Relaxed structures from a DFT study of P on N's site at the threading screw (c-type) dislocation in GaN (P63mc)

They can include metastable forms and reference structures, such as a clean host or a free molecule. Learned potentials proposed many of the starting structures, and made any amorphous part.

The defect in the dipole's cell (Ga336N335P, charge -2), relaxed in r2SCAN:
672
Lattice="17.5781 -19.2567 2.5678 20.6375 19.2567 -2.5087 0 0 10.3674" pbc="T T T"
N 15.397 13.278 -1.391
N 16.972 10.526 -1.338
N 23.312 10.568 -1.303
N 24.897 13.33 -1.289
N 20.14 10.553 -1.242
N 18.551 13.311 -1.184
N 21.724 13.325 -1.157
N 23.296 16.093 -0.986
Ga 13.749 8.692 -0.918
Ga 26.519 8.732 -0.887
N 20.123 16.082 -0.94
Ga 15.352 11.437 -0.798
Ga 15.341 5.946 -0.66
Ga 24.907 6.002 -0.682
Ga 16.941 8.697 -0.683
Ga 23.323 8.734 -0.667
Ga 24.925 11.478 -0.73
Ga 20.132 8.717 -0.598
Ga 18.537 11.457 -0.616
Ga 21.73 11.472 -0.595
Ga 16.938 14.204 -0.567
Ga 18.536 5.962 -0.511
Ga 21.725 5.981 -0.515
Ga 20.13 14.211 -0.455
Ga 23.324 14.222 -0.506
Ga 23.309 3.245 -0.354
Ga 16.947 3.211 -0.329
Ga 20.133 3.225 -0.283
N 4.247 3.241 -0.249
Ga 18.526 16.953 -0.23
Ga 21.71 16.964 -0.218
Ga 12.196 0.461 0.023
Ga 15.379 0.465 -0.008
Ga 18.558 0.469 0.001
Ga 21.722 0.483 0.004
N 32.767 3.175 0.043
N 7.491 3.23 0.054
N 9.262 0.384 0.233
Ga 2.633 2.288 0.236
Ga 23.376 -2.266 0.37
Ga 5.827 2.286 0.353
Ga 34.441 2.26 0.401
Ga 13.824 -2.285 0.482
N 9.049 5.951 0.497
N 31.222 5.961 0.486
Ga 26.56 -2.253 0.596
Ga 31.181 2.145 0.707
N 29.543 3.201 0.674
N 10.618 8.702 0.692
N 29.656 8.732 0.74
Ga 24.974 -5.025 0.773
N 8.947 -3.147 0.777
N 10.735 3.216 0.799
N 7.43 -5.925 0.921
Ga 12.243 -5.023 0.91
Ga 10.633 -2.244 0.939
Ga 9.049 2.384 0.864
Ga 7.393 5.03 0.869
Ga 32.855 4.995 0.86
N 28.054 5.973 0.931
N 12.22 5.944 0.967
N 13.791 8.695 1.037
Ga 10.65 -7.771 1.145
Ga 26.56 -7.799 1.075
N 31.421 -3.228 1.145
Ga 8.983 7.777 1.146
N 26.481 8.738 1.069
Ga 28.133 -5.045 1.182
N 15.392 11.435 1.155
N 24.898 11.5 1.225
N 5.815 -3.165 1.318
N 26.419 3.236 1.321
Ga 29.702 5.021 1.322
N 15.368 5.919 1.297
N 24.878 5.982 1.273
N 16.962 8.685 1.27
N 23.303 8.733 1.286
N 18.552 11.463 1.337
Ga 29.738 -7.805 1.444
Ga 9.064 -4.985 1.365
N 13.799 3.135 1.436
Ga 10.58 5.023 1.386
N 18.545 5.934 1.444
N 21.716 5.956 1.439
N 20.133 8.71 1.355
N 21.722 11.484 1.358
N 16.979 14.22 1.386
N 23.31 14.253 1.449
Ga 7.478 -7.77 1.5
N 34.528 -3.172 1.531
Ga 29.743 -2.387 1.503
Ga 12.161 7.783 1.534
Ga 28.112 7.808 1.547
N 20.139 14.236 1.498
N 27.974 0.473 1.634
N 16.966 3.165 1.627
N 23.3 3.197 1.601
Ga 13.755 10.532 1.646
Ga 31.345 -5.078 1.687
N 7.164 -0.373 1.665
P 29.607 -0.083 1.7
N 20.138 3.182 1.673
Ga 26.522 10.57 1.718
N 18.553 16.992 1.723
N 21.717 17.001 1.736
Ga 5.878 -5.031 1.787
N 4.17 -0.391 1.809
Ga 28.04 2.385 1.828
Ga 26.503 5.095 1.814
Ga 15.344 7.779 1.838
Ga 24.92 7.828 1.848
Ga 15.372 13.249 1.845
Ga 7.399 -2.254 1.891
N 1.037 -0.411 1.86
N 32.919 -0.36 1.888
N 36.098 -0.415 1.931
N 15.408 0.392 1.947
N 24.914 0.428 1.931
Ga 13.748 5.024 1.866
Ga 16.951 10.523 1.894
Ga 23.331 10.567 1.928
Ga 24.93 13.32 1.939
N 12.248 0.283 1.979
N 18.576 0.418 1.956
N 21.747 0.428 1.961
Ga 18.541 7.79 1.996
Ga 21.732 7.81 1.999
Ga 20.138 10.547 1.989
Ga 18.545 13.284 2.045
Ga 12.227 2.216 2.053
Ga 16.944 5.04 2.095
Ga 23.323 5.07 2.077
Ga 21.735 13.303 2.073
Ga 4.253 -2.28 2.191
Ga 32.912 -2.288 2.163
N 2.623 2.352 2.192
Ga 20.136 5.053 2.159
Ga 23.326 16.057 2.241
N 15.391 -16.033 2.321
N 18.609 -16.023 2.258
N 17.013 -2.339 2.276
N 20.202 -2.328 2.255
N 23.401 -2.323 2.329
Ga 8.807 0.345 2.31
Ga 15.375 2.286 2.315
Ga 24.902 2.329 2.265
N 5.804 2.38 2.302
Ga 20.133 16.04 2.288
N 13.836 -2.366 2.434
Ga 18.554 2.299 2.393
Ga 21.733 2.312 2.387
N 34.459 2.354 2.364
N 16.999 -13.291 2.511
N 20.211 -13.284 2.513
N 18.611 -5.074 2.483
N 21.809 -5.065 2.528
N 18.607 -10.55 2.609
N 17.01 -7.816 2.632
N 20.211 -7.809 2.615
N 15.418 -5.084 2.584
N 26.633 -2.324 2.571
Ga 2.611 0.462 2.595
Ga 5.722 0.474 2.586
N 13.782 -13.301 2.668
N 23.423 -13.289 2.689
N 15.401 -10.556 2.69
N 21.814 -10.546 2.683
N 25.008 -5.052 2.729
Ga 16.997 -0.455 2.698
Ga 20.167 -0.447 2.696
Ga 23.337 -0.431 2.715
Ga 26.494 -0.414 2.727
Ga 34.534 0.45 2.699
Ga 37.677 0.454 2.677
N 31.268 2.503 2.712
Ga 17.013 -16.974 2.811
N 13.812 -7.818 2.799
N 23.412 -7.801 2.751
Ga 13.842 -0.463 2.755
N 8.959 2.269 2.818
N 7.421 5.06 2.822
N 32.862 5.121 2.815
N 25.014 -10.551 2.913
N 12.198 -10.541 2.917
N 12.232 -5.093 2.862
N 10.679 -2.424 2.898
Ga 31.574 0.653 2.874
N 26.6 -7.8 3.032
Ga 18.612 -3.204 2.975
Ga 21.796 -3.192 3.006
Ga 4.204 3.213 2.978
Ga 15.413 -14.231 3.137
Ga 18.606 -14.222 3.065
Ga 21.793 -14.221 3.148
N 10.61 -7.772 3.102
N 28.199 -5.06 3.142
Ga 15.441 -3.213 3.067
Ga 10.718 -0.536 3.109
N 9.03 7.768 3.104
Ga 17.014 -11.473 3.243
Ga 20.201 -11.466 3.241
Ga 17.026 -5.964 3.204
Ga 20.207 -5.953 3.179
Ga 24.995 -3.166 3.169
Ga 15.429 -8.723 3.345
Ga 18.613 -8.714 3.258
Ga 21.796 -8.708 3.321
Ga 23.389 -5.942 3.304
N 9.01 -4.993 3.326
Ga 7.377 3.179 3.267
Ga 32.915 3.261 3.259
N 10.626 4.974 3.347
N 29.633 5.057 3.28
Ga 13.823 -11.478 3.396
Ga 23.383 -11.469 3.401
N 29.785 -7.803 3.4
Ga 13.852 -5.976 3.386
Ga 12.302 -3.241 3.366
Ga 24.973 -8.713 3.534
N 7.433 -7.753 3.458
N 29.931 -2.493 3.476
N 12.204 7.752 3.491
N 28.065 7.806 3.504
Ga 12.238 -8.708 3.575
Ga 26.555 -5.952 3.601
N 31.421 -5.097 3.637
N 13.791 10.526 3.601
Ga 10.648 -11.472 3.69
Ga 10.655 -5.935 3.729
N 5.845 -4.98 3.745
Ga 28.19 -3.225 3.709
Ga 8.979 5.925 3.722
Ga 31.291 5.957 3.713
N 26.486 10.57 3.673
N 7.429 -2.173 3.85
N 27.968 2.284 3.778
N 13.795 4.985 3.823
N 26.456 5.059 3.768
N 15.376 7.762 3.793
N 24.891 7.812 3.802
N 16.967 10.533 3.846
N 15.382 13.296 3.797
Ga 9.063 -8.695 3.905
Ga 28.148 -8.717 3.866
Ga 29.655 3.224 3.875
N 18.552 7.779 3.949
Ga 10.571 8.697 3.919
N 20.139 10.552 3.942
N 23.312 10.567 3.882
N 24.896 13.331 3.895
Ga 29.747 -5.971 4.03
Ga 9.081 -3.166 3.982
N 12.243 2.175 3.997
Ga 10.567 3.138 3.994
N 16.965 5.011 4.049
N 23.3 5.044 4.03
N 21.722 7.798 3.952
Ga 29.701 8.724 3.967
N 18.551 13.309 3.999
N 21.724 13.324 4.027
Ga 7.479 -5.93 4.149
N 32.989 -2.271 4.112
N 4.257 -2.233 4.147
Ga 29.835 -0.667 4.115
N 20.136 5.028 4.112
N 24.869 2.289 4.216
Ga 12.152 5.93 4.195
Ga 28.107 5.98 4.16
N 20.122 16.081 4.243
N 23.295 16.093 4.198
N 15.382 2.245 4.269
N 18.555 2.264 4.347
N 21.722 2.276 4.341
Ga 13.748 8.696 4.265
Ga 26.519 8.733 4.297
Ga 31.389 -3.313 4.406
Ga 15.345 11.448 4.385
Ga 5.898 -3.176 4.543
N 2.652 0.502 4.547
N 5.852 0.535 4.518
Ga 15.341 5.947 4.524
Ga 24.915 5.995 4.504
Ga 16.939 8.7 4.5
Ga 23.325 8.732 4.517
Ga 24.925 11.479 4.454
N 37.69 0.493 4.63
Ga 26.502 3.263 4.554
Ga 20.133 8.717 4.586
Ga 18.536 11.456 4.568
Ga 21.73 11.471 4.589
Ga 16.938 14.201 4.617
N 13.776 -0.512 4.71
N 16.975 -0.493 4.652
N 20.154 -0.483 4.65
N 23.313 -0.477 4.668
N 26.415 -0.465 4.685
N 34.53 0.488 4.651
Ga 13.741 3.197 4.659
Ga 18.537 5.962 4.673
Ga 21.727 5.98 4.669
Ga 20.129 14.21 4.729
Ga 23.323 14.222 4.678
N 17.014 -16.916 4.768
Ga 34.529 -3.237 4.751
N 31.387 0.447 4.769
Ga 23.319 3.247 4.831
N 18.599 -3.228 4.929
Ga 7.508 -0.406 4.904
Ga 28.04 0.513 4.865
N 4.25 3.242 4.934
Ga 16.949 3.212 4.855
Ga 20.138 3.225 4.902
N 18.608 -14.173 5.019
N 15.393 -3.235 5.022
N 21.803 -3.223 4.963
Ga 4.264 -0.45 5.043
Ga 18.522 16.952 4.953
Ga 21.708 16.963 4.966
N 15.411 -14.174 5.093
N 21.802 -14.166 5.101
N 20.212 -5.964 5.133
N 25.016 -3.217 5.131
Ga 1.068 -0.462 5.091
Ga 32.961 -0.524 5.126
N 10.464 -0.409 5.09
N 17.009 -11.44 5.196
N 20.21 -11.437 5.194
N 18.611 -8.703 5.211
N 17.007 -5.967 5.158
Ga 36.11 -0.476 5.162
Ga 12.197 0.462 5.207
Ga 15.381 0.466 5.176
Ga 18.564 0.47 5.185
Ga 21.735 0.484 5.189
Ga 24.882 0.52 5.155
N 7.492 3.23 5.238
N 32.847 3.242 5.215
N 13.811 -11.428 5.35
N 15.408 -8.701 5.299
N 21.815 -8.704 5.275
N 13.797 -5.963 5.342
N 23.419 -5.963 5.26
N 12.167 -3.207 5.328
N 23.41 -11.449 5.355
N 9.262 0.384 5.417
Ga 2.637 2.288 5.42
Ga 15.43 -16.053 5.546
Ga 18.608 -16.048 5.486
N 12.2 -8.698 5.531
N 25.015 -8.718 5.49
Ga 17.006 -2.285 5.505
Ga 20.193 -2.279 5.483
Ga 5.828 2.286 5.537
N 10.608 -11.452 5.646
N 26.619 -5.959 5.559
Ga 23.381 -2.263 5.553
Ga 34.474 2.265 5.592
Ga 17.017 -13.299 5.74
Ga 20.197 -13.295 5.742
N 10.591 -5.934 5.688
Ga 18.611 -5.035 5.712
N 28.253 -3.172 5.664
Ga 13.825 -2.284 5.666
N 9.049 5.95 5.681
N 31.236 5.968 5.673
Ga 18.609 -10.543 5.839
N 28.197 -8.729 5.823
Ga 20.205 -7.787 5.845
Ga 15.426 -5.039 5.815
Ga 21.798 -5.028 5.757
Ga 26.564 -2.245 5.778
N 29.584 3.22 5.825
Ga 13.844 -13.282 5.893
Ga 23.378 -13.302 5.916
Ga 15.428 -10.54 5.92
Ga 21.794 -10.542 5.912
N 9.02 -8.695 5.861
Ga 17.02 -7.789 5.862
Ga 31.278 2.289 5.857
N 10.618 8.701 5.875
N 29.657 8.733 5.924
Ga 13.833 -7.79 6.029
Ga 23.39 -7.785 5.98
N 29.792 -5.958 5.986
Ga 24.979 -5.016 5.958
N 8.948 -3.146 5.961
Ga 9.05 2.383 6.047
N 10.735 3.215 5.983
Ga 24.978 -10.554 6.141
Ga 12.24 -10.54 6.145
N 7.43 -5.924 6.105
Ga 12.243 -5.022 6.094
Ga 10.634 -2.243 6.122
Ga 7.394 5.03 6.052
Ga 32.883 5.03 6.06
N 28.063 5.97 6.116
N 12.22 5.943 6.151
N 13.792 8.694 6.22
Ga 10.65 -7.769 6.329
Ga 26.567 -7.785 6.259
N 31.376 -3.169 6.344
Ga 8.984 7.777 6.33
N 26.483 8.735 6.252
N 15.391 11.436 6.337
Ga 28.151 -5.003 6.361
N 24.898 11.498 6.409
Ga 9.064 -4.984 6.549
N 5.814 -3.164 6.502
N 26.487 3.182 6.507
Ga 29.711 5.024 6.505
N 15.37 5.919 6.48
N 24.895 5.962 6.457
N 16.963 8.685 6.454
N 20.135 8.707 6.539
N 23.309 8.725 6.47
N 18.554 11.461 6.521
N 21.724 11.481 6.542
Ga 29.738 -7.793 6.627
N 13.801 3.135 6.62
Ga 10.581 5.022 6.569
N 18.548 5.933 6.627
N 21.724 5.95 6.623
N 16.981 14.217 6.57
N 23.31 14.252 6.633
Ga 7.478 -7.768 6.684
N 34.53 -3.182 6.708
Ga 29.733 -2.192 6.725
Ga 12.162 7.783 6.717
Ga 28.113 7.806 6.731
N 20.14 14.234 6.682
N 7.164 -0.373 6.849
N 16.97 3.164 6.811
N 23.325 3.186 6.787
Ga 13.756 10.531 6.829
Ga 31.325 -5.041 6.867
N 28.252 0.366 6.863
N 20.148 3.179 6.857
Ga 26.522 10.568 6.901
N 18.554 16.988 6.906
N 21.717 17.001 6.92
Ga 5.878 -5.03 6.971
N 1.032 -0.411 7.045
N 4.168 -0.391 6.993
Ga 28.132 2.307 6.998
Ga 13.749 5.024 7.049
Ga 26.525 5.062 6.99
Ga 15.345 7.779 7.022
Ga 24.927 7.815 7.03
Ga 15.371 13.251 7.024
Ga 7.399 -2.254 7.075
N 32.93 -0.406 7.066
N 36.086 -0.417 7.118
N 15.411 0.392 7.131
N 18.584 0.417 7.14
N 21.767 0.425 7.145
N 24.964 0.413 7.113
Ga 16.951 10.523 7.076
Ga 23.333 10.562 7.111
Ga 24.93 13.319 7.123
N 29.539 -0.278 7.203
N 12.25 0.283 7.163
Ga 12.228 2.216 7.237
Ga 18.542 7.789 7.179
Ga 21.735 7.806 7.183
Ga 20.14 10.545 7.173
Ga 18.546 13.282 7.229
Ga 16.946 5.039 7.279
Ga 20.141 5.051 7.342
Ga 23.333 5.061 7.261
Ga 21.735 13.302 7.256
N 18.617 -16.02 7.441
Ga 4.252 -2.28 7.375
N 20.206 -2.328 7.439
Ga 32.915 -2.312 7.352
Ga 24.936 2.314 7.447
N 2.62 2.351 7.376
Ga 23.326 16.057 7.425
N 15.41 -16.025 7.504
N 17.015 -2.339 7.46
N 23.409 -2.326 7.512
Ga 8.807 0.345 7.494
Ga 15.378 2.286 7.499
N 5.803 2.38 7.486
Ga 20.133 16.039 7.471
N 13.837 -2.365 7.617
Ga 18.559 2.299 7.576
Ga 21.746 2.309 7.57
N 34.447 2.334 7.552
N 17.006 -13.287 7.694
N 20.214 -13.283 7.697
N 18.613 -5.072 7.666
N 21.81 -5.065 7.711
N 18.61 -10.548 7.792
N 17.012 -7.813 7.815
N 20.212 -7.808 7.799
N 15.419 -5.083 7.768
N 26.641 -2.361 7.754
Ga 2.607 0.462 7.779
Ga 5.721 0.474 7.77
Ga 31.387 0.529 7.804
N 31.231 2.425 7.826
N 13.8 -13.281 7.851
N 23.424 -13.289 7.873
N 15.407 -10.549 7.874
N 21.815 -10.546 7.867
N 23.411 -7.803 7.934
N 25.007 -5.057 7.914
Ga 13.843 -0.463 7.938
Ga 17.001 -0.455 7.881
Ga 20.176 -0.446 7.879
Ga 23.362 -0.434 7.898
Ga 26.559 -0.448 7.886
Ga 34.502 0.435 7.895
Ga 37.667 0.452 7.861
Ga 17.024 -16.973 7.997
N 13.813 -7.816 7.982
N 12.232 -5.092 8.046
N 8.959 2.269 8.002
N 7.42 5.059 8.006
N 32.849 5.07 8.016
N 25.014 -10.553 8.096
N 12.202 -10.536 8.101
N 10.68 -2.423 8.082
Ga 18.61 -14.22 8.25
N 26.6 -7.805 8.214
Ga 18.614 -3.202 8.158
Ga 21.8 -3.191 8.19
Ga 4.202 3.212 8.161
Ga 15.422 -14.225 8.321
Ga 21.794 -14.221 8.332
N 10.61 -7.771 8.286
N 28.202 -5.076 8.317
Ga 15.443 -3.212 8.25
Ga 10.719 -0.536 8.292
N 9.028 7.765 8.287
Ga 17.017 -11.47 8.427
Ga 20.202 -11.466 8.425
Ga 18.614 -8.713 8.441
Ga 17.027 -5.962 8.388
Ga 20.207 -5.952 8.363
Ga 24.997 -3.172 8.36
Ga 32.862 3.184 8.448
Ga 15.431 -8.719 8.53
Ga 21.796 -8.708 8.504
Ga 23.388 -5.945 8.488
N 9.01 -4.993 8.509
Ga 12.302 -3.241 8.549
Ga 7.376 3.178 8.451
N 10.625 4.973 8.53
N 29.628 5.034 8.468
Ga 13.831 -11.466 8.582
Ga 23.383 -11.47 8.584
N 7.433 -7.754 8.642
N 29.785 -7.806 8.583
Ga 13.853 -5.974 8.57
Ga 24.972 -8.715 8.717
N 29.917 -2.458 8.69
N 12.204 7.75 8.675
N 28.066 7.802 8.688
Ga 12.239 -8.705 8.759
Ga 26.555 -5.958 8.779
N 31.414 -5.093 8.815
N 13.793 10.52 8.785
Ga 10.651 -11.466 8.873
Ga 10.655 -5.934 8.913
N 5.845 -4.98 8.929
Ga 28.192 -3.247 8.878
N 26.446 5.066 8.944
Ga 8.978 5.923 8.906
Ga 31.286 5.942 8.896
N 26.487 10.569 8.856
Ga 28.148 -8.719 9.049
N 7.429 -2.172 9.034
N 27.927 2.3 8.954
N 13.795 4.984 9.007
N 15.377 7.76 8.977
N 24.889 7.815 8.983
Ga 9.063 -8.694 9.089
Ga 29.635 3.207 9.079
N 18.553 7.777 9.132
N 21.722 7.798 9.136
Ga 10.57 8.692 9.103
Ga 29.748 -5.977 9.215
Ga 9.081 -3.165 9.166
N 12.242 2.174 9.181
Ga 10.565 3.137 9.178
N 16.964 5.01 9.232
N 23.297 5.043 9.214
Ga 29.702 8.72 9.151
Ga 7.479 -5.93 9.333
N 32.999 -2.288 9.297
N 4.256 -2.233 9.331
Ga 29.726 -0.651 9.307
N 20.134 5.027 9.295
Ga 28.102 5.976 9.344
N 24.855 2.281 9.398
Ga 12.152 5.928 9.378
N 15.381 2.244 9.452
N 18.552 2.263 9.53
N 21.714 2.274 9.522
Ga 31.393 -3.307 9.573
Ga 5.898 -3.176 9.727
N 31.355 0.372 9.716
N 2.649 0.502 9.73
N 5.85 0.535 9.702
Ga 26.468 3.286 9.734
N 16.971 -0.494 9.835
N 20.146 -0.486 9.832
N 23.29 -0.484 9.849
N 26.354 -0.508 9.839
N 34.509 0.475 9.846
N 37.682 0.491 9.814
Ga 13.74 3.196 9.843
Ga 34.531 -3.24 9.941
N 13.774 -0.513 9.894
N 17.009 -16.918 9.954
Ga 27.918 0.569 9.983
N 18.596 -3.23 10.113
N 21.799 -3.226 10.146
Ga 7.507 -0.406 10.088
N 18.605 -14.175 10.204
N 15.392 -3.236 10.206
Ga 4.262 -0.45 10.227
N 15.406 -14.183 10.276
N 21.8 -14.167 10.285
N 17.005 -5.97 10.342
N 20.21 -5.967 10.317
N 25.008 -3.227 10.321
Ga 1.064 -0.462 10.273
Ga 32.901 -0.51 10.259
Ga 36.098 -0.479 10.342
N 10.463 -0.409 10.273
Ga 24.856 0.509 10.337
N 17.006 -11.444 10.38
N 20.208 -11.439 10.378
N 18.609 -8.705 10.394
N 23.414 -5.968 10.444
N 23.408 -11.452 10.538
N 13.804 -11.445 10.536
N 15.404 -8.707 10.484
N 21.812 -8.707 10.458
N 13.796 -5.965 10.526
N 12.166 -3.208 10.512
Ga 15.415 -16.063 10.731
Ga 18.603 -16.05 10.67
N 12.199 -8.703 10.716
N 25.01 -8.725 10.673
N 26.606 -5.981 10.739
Ga 17.004 -2.286 10.689
Ga 20.19 -2.28 10.666
N 10.607 -11.464 10.83
N 28.222 -3.24 10.835
Ga 17.011 -13.304 10.923
Ga 20.194 -13.296 10.926
N 10.591 -5.936 10.872
Ga 18.609 -5.036 10.896
Ga 21.795 -5.031 10.94
Ga 18.606 -10.546 11.023
N 9.02 -8.698 11.045
N 28.195 -8.735 11.006
Ga 17.018 -7.793 11.046
Ga 20.203 -7.789 11.029
Ga 15.425 -5.04 10.999
Ga 13.831 -13.306 11.08
Ga 23.376 -13.304 11.1
Ga 15.423 -10.549 11.104
Ga 21.792 -10.544 11.096
Ga 13.832 -7.793 11.213
Ga 23.387 -7.789 11.163
N 29.793 -5.972 11.174
Ga 24.975 -10.559 11.325
Ga 12.237 -10.547 11.329
